Relaxed point defects in Sr2F2SSeAg2 (R3m)

Each is one defect in a periodic cell, named by the atoms that it adds and removes. Nearby atoms may have rearranged, and its site needn't be the most stable one. Unless it was free, the lattice is the bulk crystal's, which may come from another functional.

O in place of one F atom (Ag14F13OS7Se7Sr14, charge -1), loosely relaxed in r2SCAN+rVV10:
56
Lattice="8.4664 7.3321 0 -2.1166 10.9981 0 0 4.8881 10.5727" pbc="T T T"
F 0.098 4.832 0.831
F 4.223 4.885 0.786
F 6.358 8.539 0.784
F 2.127 8.561 0.783
F 0.002 12.216 0.781
F 4.14 12.163 0.828
F 6.352 15.99 0.832
Sr 6.352 13.446 1.537
Sr 0.004 2.439 1.614
Sr 2.122 6.111 1.612
Sr 0 9.775 1.616
Sr 4.229 9.768 1.611
Sr 2.11 13.437 1.615
Sr 4.228 17.11 1.613
S 2.123 3.666 3.307
S 0.001 7.321 3.28
S 4.228 7.331 3.299
S 2.114 10.99 3.302
S 6.351 11.001 3.278
S 4.229 14.658 3.278
S 6.349 18.332 3.303
Ag 0 4.879 4.319
Ag 2.085 8.538 4.328
Ag 6.339 8.561 4.299
Ag -0.001 12.227 4.313
Ag 4.242 12.223 4.293
Ag 2.133 15.894 4.328
Ag 6.357 15.865 4.294
Ag 2.125 10.99 5.941
Ag 6.35 11.011 5.935
Ag 4.227 14.659 5.935
Ag 6.348 18.326 5.95
Ag -0.005 7.271 5.956
Ag 4.181 7.36 5.96
Ag 0.049 14.699 5.966
Se 4.2 19.564 7.048
Se 0.007 4.837 7.122
Se 2.062 8.562 7.123
Se 0.028 12.236 7.061
Se 4.229 12.221 7.085
Se 2.157 15.922 7.126
Se 6.353 15.85 7.055
Sr 2.119 6.107 8.899
Sr 4.218 9.771 8.901
Sr 6.363 13.431 8.899
Sr 2.125 13.457 8.9
Sr -0.126 9.838 8.953
Sr 4.357 17.17 8.952
Sr 6.346 20.634 8.957
F -0.023 7.307 9.734
F 2.125 11.034 9.729
F 6.305 10.99 9.733
F 4.259 14.632 9.731
F 0.032 14.662 9.735
O 6.346 18.327 9.742
F 2.095 18.36 9.734
